Crystal record: Mg2AsI (P3m1)

This crystal was modelled from Hg2AsI (P3m1; itself a randomly generated crystal) by replacing Hg by Mg.

The geometry is from PBEsol (GPAW, 550 eV cutoff) under symmetry constraints. Single-point runs followed with r2SCAN (VASP) and LDA (VASP). Values from the machine-learned potential PET-OMat-S follow a separate relaxation.

Computing times, on virtual CPUs of a shared server
Method | k-points | One run
PBEsol (GPAW) | 11×11×5 | 2.3 min on 2 CPUs
LDA (VASP) | 11×11×5 | not given
r2SCAN (VASP) | 11×11×5 | not given
PET-OMat-S | n/a | under 1 s on 1 CPU
One run is the wall time to compute the 4-atom cell from scratch, at fixed geometry with those k-points, plus any analysis of its bands, orbitals and charges, which differs between methods.

Spin-orbit coupling is left out of the properties listed below, though the crystal holds I. The formation energy's elemental references include the I2 molecule.

data_Mg2AsI
_symmetry_space_group_name_H-M 'P3m1'
_symmetry_Int_Tables_number 156
_cell_length_a 4.117
_cell_length_b 4.117
_cell_length_c 7.183
_cell_angle_alpha 90
_cell_angle_beta 90
_cell_angle_gamma 120
loop_
_atom_site_label
_atom_site_fract_x
_atom_site_fract_y
_atom_site_fract_z
As1 0.3333 0.6667 0.4595
I1 0 0 0.0041
Mg1 0.6667 0.3333 0.2753
Mg2 0 0 0.6096

Band gap (eV): PBEsol gives 1.57, r2SCAN gives 2.18, LDA gives 1.48
Formation energy (eV/atom): PBEsol gives −0.824, PET-OMat-S gives −0.774
Volume per atom (Å³): PBEsol gives 26.36, PET-OMat-S gives 27.29
Bulk modulus (GPa): PET-OMat-S gives 38
Harmonic-mean electron mass (m_e): PBEsol gives 0.132, LDA gives 0.127
Harmonic-mean hole mass (m_e): LDA gives 0.29

In PBEsol the gap is direct; the valence edge is mainly As p; the conduction edge is mainly As s and Mg s.

At 0 K, PET-OMat-S finds no imaginary vibration in a supercell of 16 atoms.